Relaxed structures from a DFT study of SiH3SiH2 adsorbed on Si-terminated CoSi2(111) precovered with 3.6 CO per nm²

They can include metastable forms and reference structures, such as a clean host or a free molecule. Learned potentials proposed many of the starting structures, and made any amorphous part.

A slab (C4Co36H5O4Si74), relaxed in rev-vdW-DF2 with the first 54 atoms held:
123
Lattice="11.3475 0 0 -5.6737 9.8272 0 0 0 30" pbc="T T F"
Si 0 2.184 6
Si 3.783 2.184 6
Si 7.565 2.184 6
Si -1.891 5.46 6
Si 1.891 5.46 6
Si 5.674 5.46 6
Si -3.782 8.735 6
Si 0 8.735 6
Si 3.783 8.735 6
Co 1.891 1.092 6.772
Co 5.674 1.092 6.772
Co 9.456 1.092 6.772
Co 0 4.368 6.772
Co 3.783 4.368 6.772
Co 7.565 4.368 6.772
Co -1.891 7.643 6.772
Co 1.891 7.643 6.772
Co 5.674 7.643 6.772
Si 0 0 7.544
Si 3.783 0 7.544
Si 7.565 0 7.544
Si -1.891 3.276 7.544
Si 1.891 3.276 7.544
Si 5.674 3.276 7.544
Si -3.783 6.552 7.544
Si 0 6.552 7.544
Si 3.783 6.552 7.544
Si 1.891 1.092 9.088
Si 5.674 1.092 9.088
Si 9.456 1.092 9.088
Si 0 4.368 9.088
Si 3.783 4.368 9.088
Si 7.565 4.368 9.088
Si -1.891 7.643 9.088
Si 1.891 7.643 9.088
Si 5.674 7.643 9.088
Co 0 0 9.861
Co 3.783 0 9.861
Co 7.565 0 9.861
Co -1.891 3.276 9.861
Co 1.891 3.276 9.861
Co 5.674 3.276 9.861
Co -3.783 6.552 9.861
Co 0 6.552 9.861
Co 3.783 6.552 9.861
Si 0 2.184 10.633
Si 3.783 2.184 10.633
Si 7.565 2.184 10.633
Si -1.891 5.46 10.633
Si 1.891 5.46 10.633
Si 5.674 5.46 10.633
Si -3.782 8.735 10.633
Si 0 8.735 10.633
Si 3.783 8.735 10.633
Si 11.325 0.006 12.148
Si 7.564 0.021 12.172
Si 1.895 3.282 12.168
Si 5.643 3.292 12.166
Si 9.438 3.265 12.171
Si -3.797 6.578 12.154
Si -0.03 6.571 12.179
Si 3.783 6.551 12.161
Si -1.913 9.823 12.16
Co 0.003 2.18 12.948
Co -1.927 5.458 12.946
Co 1.879 5.477 12.923
Co 3.769 2.168 13.003
Co 7.527 2.206 12.998
Co 5.679 5.481 12.999
Co 3.779 8.729 12.967
Co -3.821 8.757 13
Co -0.007 8.763 12.968
Si 1.871 1.103 13.715
Si 5.657 1.099 13.737
Si 9.442 1.101 13.688
Si -0.016 4.378 13.671
Si 3.762 4.38 13.689
Si 7.548 4.381 13.721
Si -1.908 7.652 13.684
Si 1.876 7.653 13.703
Si 5.654 7.656 13.712
Si 0.02 2.2 15.216
Si -1.929 5.434 15.22
Si 1.846 5.499 15.184
Si 3.776 8.712 15.237
Si 0.004 8.755 15.247
Si 3.73 2.164 15.281
Si 7.527 2.23 15.283
Si 5.68 5.512 15.274
Si -3.854 8.777 15.271
Co 9.431 1.11 16.001
Co -0.026 4.383 15.998
Co 3.753 4.386 16.004
Co -1.918 7.657 15.994
Co 1.871 7.662 16.13
Co 1.869 1.108 16.391
Co 5.649 1.108 16.39
Co 7.535 4.383 16.378
Co 5.645 7.662 16.407
Si 7.625 0.003 16.621
Si 5.559 3.346 16.624
Si 1.856 3.404 16.644
Si -0.056 6.536 16.611
Si 3.701 6.496 16.635
Si -3.713 6.612 16.637
Si -1.912 9.734 16.641
Si 11.23 0.076 16.651
Si -1.816 3.243 16.658
C 1.891 1.163 18.135
C 5.652 1.177 18.135
C 7.542 4.346 18.123
C 5.729 7.675 18.149
Si 1.923 7.665 18.501
H 0.592 8.081 19.076
H 2.893 8.684 19.056
O 1.903 1.192 19.297
O 5.643 1.236 19.295
O 7.535 4.333 19.285
H 1.761 4.522 19.329
O 5.801 7.694 19.309
H 3.947 5.473 19.793
Si 2.48 5.746 19.8
H 2.043 6.068 21.193

A slab (C4Co36H5O4Si74), relaxed in rev-vdW-DF2 with the first 54 atoms held:
123
Lattice="11.3475 0 0 -5.6737 9.8272 0 0 0 30" pbc="T T F"
Si 0 2.184 6
Si 3.783 2.184 6
Si 7.565 2.184 6
Si -1.891 5.46 6
Si 1.891 5.46 6
Si 5.674 5.46 6
Si -3.782 8.735 6
Si 0 8.735 6
Si 3.783 8.735 6
Co 1.891 1.092 6.772
Co 5.674 1.092 6.772
Co 9.456 1.092 6.772
Co 0 4.368 6.772
Co 3.783 4.368 6.772
Co 7.565 4.368 6.772
Co -1.891 7.643 6.772
Co 1.891 7.643 6.772
Co 5.674 7.643 6.772
Si 0 0 7.544
Si 3.783 0 7.544
Si 7.565 0 7.544
Si -1.891 3.276 7.544
Si 1.891 3.276 7.544
Si 5.674 3.276 7.544
Si -3.783 6.552 7.544
Si 0 6.552 7.544
Si 3.783 6.552 7.544
Si 1.891 1.092 9.088
Si 5.674 1.092 9.088
Si 9.456 1.092 9.088
Si 0 4.368 9.088
Si 3.783 4.368 9.088
Si 7.565 4.368 9.088
Si -1.891 7.643 9.088
Si 1.891 7.643 9.088
Si 5.674 7.643 9.088
Co 0 0 9.861
Co 3.783 0 9.861
Co 7.565 0 9.861
Co -1.891 3.276 9.861
Co 1.891 3.276 9.861
Co 5.674 3.276 9.861
Co -3.783 6.552 9.861
Co 0 6.552 9.861
Co 3.783 6.552 9.861
Si 0 2.184 10.633
Si 3.783 2.184 10.633
Si 7.565 2.184 10.633
Si -1.891 5.46 10.633
Si 1.891 5.46 10.633
Si 5.674 5.46 10.633
Si -3.782 8.735 10.633
Si 0 8.735 10.633
Si 3.783 8.735 10.633
Si 0.001 0.02 12.172
Si 3.757 0.005 12.15
Si 1.875 3.263 12.172
Si 5.677 3.284 12.168
Si 9.426 3.29 12.165
Si -3.779 6.552 12.166
Si -0.014 6.578 12.155
Si 3.756 6.57 12.178
Si 1.871 9.821 12.158
Co 3.786 2.18 12.949
Co 1.857 5.456 12.94
Co 5.665 5.481 12.929
Co -0.037 2.205 13
Co 7.552 2.165 12.997
Co -1.883 5.481 12.995
Co -3.786 8.727 12.972
Co -0.04 8.757 12.995
Co 3.778 8.762 12.966
Si 1.877 1.099 13.693
Si 5.655 1.103 13.713
Si 9.44 1.1 13.735
Si -0.014 4.38 13.719
Si 3.769 4.379 13.673
Si 7.547 4.377 13.682
Si -1.911 7.653 13.729
Si 1.875 7.65 13.677
Si 5.66 7.653 13.711
Si 3.804 2.199 15.216
Si 1.854 5.425 15.213
Si 5.641 5.5 15.197
Si -3.789 8.698 15.246
Si 3.781 8.755 15.24
Si -0.041 2.229 15.285
Si 7.519 2.163 15.278
Si -1.875 5.486 15.267
Si -0.071 8.777 15.262
Co 1.867 1.102 16.007
Co 3.76 4.382 16
Co 7.543 4.376 15.985
Co 1.86 7.655 15.986
Co 5.637 7.665 16.147
Co 5.652 1.106 16.386
Co 9.429 1.1 16.385
Co -0.022 4.375 16.377
Co -1.917 7.65 16.381
Si 0.056 0.009 16.606
Si 3.669 0.071 16.647
Si 5.645 3.406 16.644
Si 3.71 6.538 16.593
Si 0.073 6.6 16.622
Si 1.865 9.732 16.634
Si 1.975 3.238 16.662
Si 9.335 3.34 16.654
Si 7.502 6.475 16.705
C 9.468 1.063 18.127
C 5.684 1.172 18.128
C 0.005 4.326 18.12
C -1.766 7.665 18.117
H 7.228 6.46 18.445
Si 5.901 7.431 18.392
H -4.815 8.55 19.176
O 9.494 1.025 19.291
O 5.704 1.209 19.29
O 0.014 4.306 19.284
O -1.675 7.678 19.278
H 5.06 4.638 19.686
H 3.221 6.241 19.707
Si 4.691 6.065 19.906
H 5.078 6.489 21.285

A slab (C4Co36H5O4Si74), relaxed in rev-vdW-DF2 with the first 54 atoms held:
123
Lattice="11.3475 0 0 -5.6737 9.8272 0 0 0 30" pbc="T T F"
Si 0 2.184 6
Si 3.783 2.184 6
Si 7.565 2.184 6
Si -1.891 5.46 6
Si 1.891 5.46 6
Si 5.674 5.46 6
Si -3.782 8.735 6
Si 0 8.735 6
Si 3.783 8.735 6
Co 1.891 1.092 6.772
Co 5.674 1.092 6.772
Co 9.456 1.092 6.772
Co 0 4.368 6.772
Co 3.783 4.368 6.772
Co 7.565 4.368 6.772
Co -1.891 7.643 6.772
Co 1.891 7.643 6.772
Co 5.674 7.643 6.772
Si 0 0 7.544
Si 3.783 0 7.544
Si 7.565 0 7.544
Si -1.891 3.276 7.544
Si 1.891 3.276 7.544
Si 5.674 3.276 7.544
Si -3.783 6.552 7.544
Si 0 6.552 7.544
Si 3.783 6.552 7.544
Si 1.891 1.092 9.088
Si 5.674 1.092 9.088
Si 9.456 1.092 9.088
Si 0 4.368 9.088
Si 3.783 4.368 9.088
Si 7.565 4.368 9.088
Si -1.891 7.643 9.088
Si 1.891 7.643 9.088
Si 5.674 7.643 9.088
Co 0 0 9.861
Co 3.783 0 9.861
Co 7.565 0 9.861
Co -1.891 3.276 9.861
Co 1.891 3.276 9.861
Co 5.674 3.276 9.861
Co -3.783 6.552 9.861
Co 0 6.552 9.861
Co 3.783 6.552 9.861
Si 0 2.184 10.633
Si 3.783 2.184 10.633
Si 7.565 2.184 10.633
Si -1.891 5.46 10.633
Si 1.891 5.46 10.633
Si 5.674 5.46 10.633
Si -3.782 8.735 10.633
Si 0 8.735 10.633
Si 3.783 8.735 10.633
Si 3.776 0.004 12.149
Si 7.536 0.02 12.173
Si -1.89 3.29 12.165
Si 1.862 3.279 12.167
Si 5.663 3.263 12.171
Si -0.03 6.551 12.162
Si 3.784 6.57 12.179
Si 7.549 6.576 12.154
Si 5.664 9.822 12.16
Co 1.875 5.475 12.919
Co 5.68 5.456 12.947
Co -0.014 2.167 12.999
Co 3.751 2.176 12.952
Co 7.571 2.204 13
Co -1.928 5.48 12.995
Co -0.026 8.729 12.969
Co -3.777 8.754 12.999
Co 3.759 8.763 12.969
Si 1.879 1.099 13.713
Si 5.657 1.099 13.698
Si 9.441 1.1 13.737
Si -0.014 4.379 13.683
Si 3.766 4.375 13.669
Si 7.547 4.378 13.719
Si 5.656 7.649 13.685
Si -1.907 7.656 13.714
Si 1.874 7.651 13.704
Si 3.711 2.19 15.221
Si 5.659 5.43 15.218
Si 1.888 5.495 15.179
Si -0.043 8.705 15.244
Si 3.724 8.761 15.246
Si 0.004 2.166 15.276
Si 7.548 2.223 15.284
Si -1.948 5.514 15.268
Si -3.766 8.777 15.272
Co 5.649 1.101 16.017
Co -0.024 4.389 15.997
Co 3.754 4.375 15.995
Co 5.641 7.654 15.997
Co 1.863 7.655 16.128
Co 1.857 1.104 16.393
Co 9.429 1.117 16.377
Co 7.536 4.38 16.378
Co -1.924 7.656 16.398
Si -1.83 3.355 16.614
Si 1.872 3.399 16.641
Si 0.031 6.496 16.634
Si 3.786 6.528 16.607
Si 7.438 6.608 16.631
Si 5.636 9.733 16.642
Si 1.788 9.823 16.633
Si 3.844 0.067 16.661
Si 5.543 3.238 16.656
C 1.827 1.156 18.137
C 9.443 1.259 18.118
C 7.499 4.343 18.123
C -1.991 7.595 18.141
Si 2.009 7.625 18.495
H 3.072 8.57 18.991
H 0.748 8.115 19.158
O 1.808 1.181 19.299
O 9.466 1.372 19.275
O 7.483 4.327 19.284
H 1.835 4.458 19.299
O -2.053 7.557 19.301
H 4.027 5.413 19.736
Si 2.559 5.684 19.761
H 2.14 5.998 21.162

A slab (C4Co36H5O4Si74), relaxed in rev-vdW-DF2 with the first 54 atoms held:
123
Lattice="11.3475 0 0 -5.6737 9.8272 0 0 0 30" pbc="T T F"
Si 0 2.184 6
Si 3.783 2.184 6
Si 7.565 2.184 6
Si -1.891 5.46 6
Si 1.891 5.46 6
Si 5.674 5.46 6
Si -3.782 8.735 6
Si 0 8.735 6
Si 3.783 8.735 6
Co 1.891 1.092 6.772
Co 5.674 1.092 6.772
Co 9.456 1.092 6.772
Co 0 4.368 6.772
Co 3.783 4.368 6.772
Co 7.565 4.368 6.772
Co -1.891 7.643 6.772
Co 1.891 7.643 6.772
Co 5.674 7.643 6.772
Si 0 0 7.544
Si 3.783 0 7.544
Si 7.565 0 7.544
Si -1.891 3.276 7.544
Si 1.891 3.276 7.544
Si 5.674 3.276 7.544
Si -3.783 6.552 7.544
Si 0 6.552 7.544
Si 3.783 6.552 7.544
Si 1.891 1.092 9.088
Si 5.674 1.092 9.088
Si 9.456 1.092 9.088
Si 0 4.368 9.088
Si 3.783 4.368 9.088
Si 7.565 4.368 9.088
Si -1.891 7.643 9.088
Si 1.891 7.643 9.088
Si 5.674 7.643 9.088
Co 0 0 9.861
Co 3.783 0 9.861
Co 7.565 0 9.861
Co -1.891 3.276 9.861
Co 1.891 3.276 9.861
Co 5.674 3.276 9.861
Co -3.783 6.552 9.861
Co 0 6.552 9.861
Co 3.783 6.552 9.861
Si 0 2.184 10.633
Si 3.783 2.184 10.633
Si 7.565 2.184 10.633
Si -1.891 5.46 10.633
Si 1.891 5.46 10.633
Si 5.674 5.46 10.633
Si -3.782 8.735 10.633
Si 0 8.735 10.633
Si 3.783 8.735 10.633
Si 11.33 0.027 12.161
Si 1.897 3.278 12.161
Si 5.642 3.294 12.171
Si 9.442 3.263 12.171
Si -3.779 6.57 12.171
Si -0.013 6.578 12.162
Si 3.752 6.55 12.162
Si -1.919 9.82 12.161
Si 1.893 9.825 12.161
Co 7.529 2.181 12.944
Co -1.886 5.457 12.944
Co 5.66 5.491 12.945
Co 0.008 2.205 13.002
Co 3.769 2.163 13
Co 1.859 5.467 12.968
Co 3.78 8.727 12.966
Co -3.819 8.756 13.002
Co -0.005 8.758 12.969
Si 1.875 1.102 13.743
Si 5.659 1.096 13.709
Si 9.436 1.101 13.683
Si -0.015 4.382 13.709
Si 3.768 4.378 13.683
Si 7.55 4.377 13.674
Si -1.905 7.649 13.688
Si 1.876 7.652 13.712
Si 5.653 7.652 13.715
Si 7.482 2.186 15.216
Si -1.885 5.436 15.214
Si 1.831 5.48 15.238
Si 5.671 5.519 15.218
Si 3.774 8.707 15.234
Si 0.006 8.78 15.24
Si -0.012 2.241 15.28
Si 3.783 2.164 15.283
Si -3.845 8.744 15.28
Co 9.421 1.104 15.994
Co 3.762 4.382 15.99
Co 7.54 4.381 15.995
Co -1.915 7.651 16.003
Co 1.872 7.654 16.152
Co 1.864 1.109 16.396
Co 5.645 1.103 16.386
Co -0.033 4.383 16.384
Co 5.652 7.663 16.384
Si 7.618 0.007 16.624
Si 11.224 0.069 16.631
Si 9.322 3.232 16.637
Si 1.951 3.359 16.645
Si 5.656 3.4 16.646
Si -3.713 6.496 16.648
Si 3.729 6.488 16.633
Si -0.06 6.637 16.616
Si -1.911 9.732 16.645
C 1.866 1.136 18.142
C 5.644 1.184 18.128
C -0.25 4.362 18.114
C 5.845 7.733 18.115
Si 2.117 7.571 18.504
H 2.947 8.706 19.051
H 0.792 7.679 19.218
O 1.867 1.16 19.304
O 5.637 1.228 19.29
O -0.393 4.361 19.269
O 5.983 7.805 19.268
H 2.316 4.447 19.406
H 4.494 5.477 19.503
Si 3.039 5.713 19.723
H 2.809 6.09 21.153

A slab (C4Co36H5O4Si74), relaxed in rev-vdW-DF2 with the first 54 atoms held:
123
Lattice="11.3475 0 0 -5.6737 9.8272 0 0 0 30" pbc="T T F"
Si 0 2.184 6
Si 3.783 2.184 6
Si 7.565 2.184 6
Si -1.891 5.46 6
Si 1.891 5.46 6
Si 5.674 5.46 6
Si -3.782 8.735 6
Si 0 8.735 6
Si 3.783 8.735 6
Co 1.891 1.092 6.772
Co 5.674 1.092 6.772
Co 9.456 1.092 6.772
Co 0 4.368 6.772
Co 3.783 4.368 6.772
Co 7.565 4.368 6.772
Co -1.891 7.643 6.772
Co 1.891 7.643 6.772
Co 5.674 7.643 6.772
Si 0 0 7.544
Si 3.783 0 7.544
Si 7.565 0 7.544
Si -1.891 3.276 7.544
Si 1.891 3.276 7.544
Si 5.674 3.276 7.544
Si -3.783 6.552 7.544
Si 0 6.552 7.544
Si 3.783 6.552 7.544
Si 1.891 1.092 9.088
Si 5.674 1.092 9.088
Si 9.456 1.092 9.088
Si 0 4.368 9.088
Si 3.783 4.368 9.088
Si 7.565 4.368 9.088
Si -1.891 7.643 9.088
Si 1.891 7.643 9.088
Si 5.674 7.643 9.088
Co 0 0 9.861
Co 3.783 0 9.861
Co 7.565 0 9.861
Co -1.891 3.276 9.861
Co 1.891 3.276 9.861
Co 5.674 3.276 9.861
Co -3.783 6.552 9.861
Co 0 6.552 9.861
Co 3.783 6.552 9.861
Si 0 2.184 10.633
Si 3.783 2.184 10.633
Si 7.565 2.184 10.633
Si -1.891 5.46 10.633
Si 1.891 5.46 10.633
Si 5.674 5.46 10.633
Si -3.782 8.735 10.633
Si 0 8.735 10.633
Si 3.783 8.735 10.633
Si -0.003 0.026 12.169
Si 1.901 3.265 12.164
Si 5.652 3.283 12.179
Si 9.446 3.26 12.178
Si 3.762 6.542 12.169
Si -3.776 6.561 12.179
Si -0.012 6.578 12.163
Si -1.92 9.825 12.167
Si 1.898 9.825 12.17
Co -1.874 5.455 12.938
Co 1.855 5.456 12.935
Co 3.797 8.726 12.938
Co -0.01 8.762 12.938
Co 0.015 2.202 12.994
Co 3.776 2.159 13
Co 7.538 2.172 12.957
Co 5.667 5.479 12.957
Co -3.813 8.751 12.993
Si 5.664 1.096 13.744
Si 9.445 1.093 13.686
Si -0.011 4.378 13.723
Si 3.765 4.376 13.664
Si 7.559 4.372 13.668
Si -1.899 7.646 13.686
Si 1.882 7.65 13.674
Si 5.66 7.642 13.737
Si 1.885 1.099 13.764
Si -1.866 5.446 15.223
Si 1.819 5.479 15.209
Si 3.787 8.704 15.209
Si 0.003 8.769 15.204
Si -0.005 2.24 15.275
Si 3.813 2.185 15.299
Si 7.479 2.185 15.255
Si 5.652 5.488 15.264
Si -3.841 8.738 15.272
Co 3.737 4.397 15.935
Co 9.431 1.106 15.986
Co 7.558 4.386 15.951
Co -1.909 7.649 15.996
Co 1.869 7.656 15.999
Co 5.656 1.079 16.323
Co 5.66 7.666 16.344
Co 1.871 1.106 16.363
Co -0.03 4.382 16.362
Si 11.227 0.071 16.623
Si 9.332 3.244 16.633
Si 1.96 3.362 16.627
Si -3.713 6.493 16.64
Si 3.679 6.517 16.639
Si -1.91 9.729 16.615
Si 1.974 9.78 16.63
Si -0.017 6.665 16.655
Si 5.65 3.4 16.811
C 5.721 0.88 18.055
C 1.873 1.135 18.114
C -0.049 4.364 18.108
C 5.753 7.778 18.088
Si 5.498 3.927 19.108
H 5.106 5.368 19.148
O 5.754 0.718 19.209
O 5.83 7.897 19.242
O 1.875 1.153 19.275
O -0.046 4.345 19.27
H 8.357 2.578 19.437
H 4.394 3.147 19.751
H 8.354 4.933 19.994
Si 7.592 3.656 20.145
H 7.486 3.306 21.592

A slab (C4Co36O4Si72), relaxed in rev-vdW-DF2 with the first 54 atoms held:
116
Lattice="11.3475 0 0 -5.6737 9.8272 0 0 0 30" pbc="T T F"
Si 0 2.184 6
Si 3.783 2.184 6
Si 7.565 2.184 6
Si -1.891 5.46 6
Si 1.891 5.46 6
Si 5.674 5.46 6
Si -3.782 8.735 6
Si 0 8.735 6
Si 3.783 8.735 6
Co 1.891 1.092 6.772
Co 5.674 1.092 6.772
Co 9.456 1.092 6.772
Co 0 4.368 6.772
Co 3.783 4.368 6.772
Co 7.565 4.368 6.772
Co -1.891 7.643 6.772
Co 1.891 7.643 6.772
Co 5.674 7.643 6.772
Si 0 0 7.544
Si 3.783 0 7.544
Si 7.565 0 7.544
Si -1.891 3.276 7.544
Si 1.891 3.276 7.544
Si 5.674 3.276 7.544
Si -3.783 6.552 7.544
Si 0 6.552 7.544
Si 3.783 6.552 7.544
Si 1.891 1.092 9.088
Si 5.674 1.092 9.088
Si 9.456 1.092 9.088
Si 0 4.368 9.088
Si 3.783 4.368 9.088
Si 7.565 4.368 9.088
Si -1.891 7.643 9.088
Si 1.891 7.643 9.088
Si 5.674 7.643 9.088
Co 0 0 9.861
Co 3.783 0 9.861
Co 7.565 0 9.861
Co -1.891 3.276 9.861
Co 1.891 3.276 9.861
Co 5.674 3.276 9.861
Co -3.783 6.552 9.861
Co 0 6.552 9.861
Co 3.783 6.552 9.861
Si 0 2.184 10.633
Si 3.783 2.184 10.633
Si 7.565 2.184 10.633
Si -1.891 5.46 10.633
Si 1.891 5.46 10.633
Si 5.674 5.46 10.633
Si -3.782 8.735 10.633
Si 0 8.735 10.633
Si 3.783 8.735 10.633
Si 3.758 0 12.161
Si 7.567 0.021 12.178
Si 11.334 0.008 12.151
Si 1.895 3.274 12.167
Si 5.648 3.291 12.173
Si 9.439 3.264 12.178
Si 3.786 6.55 12.167
Si -3.794 6.573 12.161
Si -0.028 6.568 12.182
Co 0.006 2.178 12.948
Co -1.924 5.454 12.949
Co 1.881 5.466 12.911
Co 3.791 8.733 12.948
Co -0.012 8.767 12.949
Co 3.771 2.168 12.996
Co 7.531 2.203 13
Co 5.682 5.478 12.997
Co -3.816 8.755 12.991
Si 1.874 1.101 13.723
Si 5.657 1.099 13.748
Si 9.447 1.097 13.694
Si -0.012 4.374 13.676
Si 3.764 4.378 13.693
Si 7.55 4.379 13.748
Si -1.904 7.651 13.685
Si 1.879 7.651 13.677
Si 5.658 7.655 13.723
Si 0.026 2.199 15.22
Si -1.907 5.445 15.23
Si 1.845 5.487 15.172
Si 3.783 8.705 15.221
Si 0.005 8.757 15.231
Si 3.726 2.17 15.279
Si 7.532 2.203 15.292
Si 5.658 5.516 15.279
Si -3.848 8.774 15.265
Co 9.436 1.104 16.006
Co -0.025 4.379 16.002
Co 3.755 4.384 16.006
Co -1.913 7.656 15.991
Co 1.869 7.66 16.003
Co 1.873 1.103 16.371
Co 5.65 1.11 16.363
Co 7.538 4.379 16.362
Co 5.655 7.654 16.371
Si 11.235 0.065 16.648
Si 5.561 3.342 16.619
Si -3.708 6.611 16.63
Si -0.011 6.558 16.642
Si -1.906 9.734 16.631
Si -1.814 3.238 16.652
Si 1.858 3.411 16.67
Si 3.65 6.514 16.671
Si 1.962 9.78 16.652
C 1.901 1.143 18.117
C 5.693 1.112 18.11
C 7.562 4.338 18.109
C 5.641 7.612 18.117
O 5.709 1.121 19.271
O 1.919 1.155 19.279
O 7.566 4.318 19.271
O 5.644 7.592 19.279
